Relaxed crystal structures

Mn4Al3Sn (P4/nmm), relaxed in r2SCAN:
{"group": "P4/nmm", "origin": 2, "cell": {"a": 3.877, "c": 17.018}, "sites": [["Al", "2c", 0.25, 0.25, 0.0001], ["Mn", "4f", 0.75, 0.25, 0.1058], ["Mn", "2c", 0.25, 0.25, 0.209], ["Mn", "2c", 0.25, 0.25, 0.7887], ["Al", "4f", 0.75, 0.25, 0.3145], ["Sn", "2c", 0.25, 0.25, 0.4452]]}
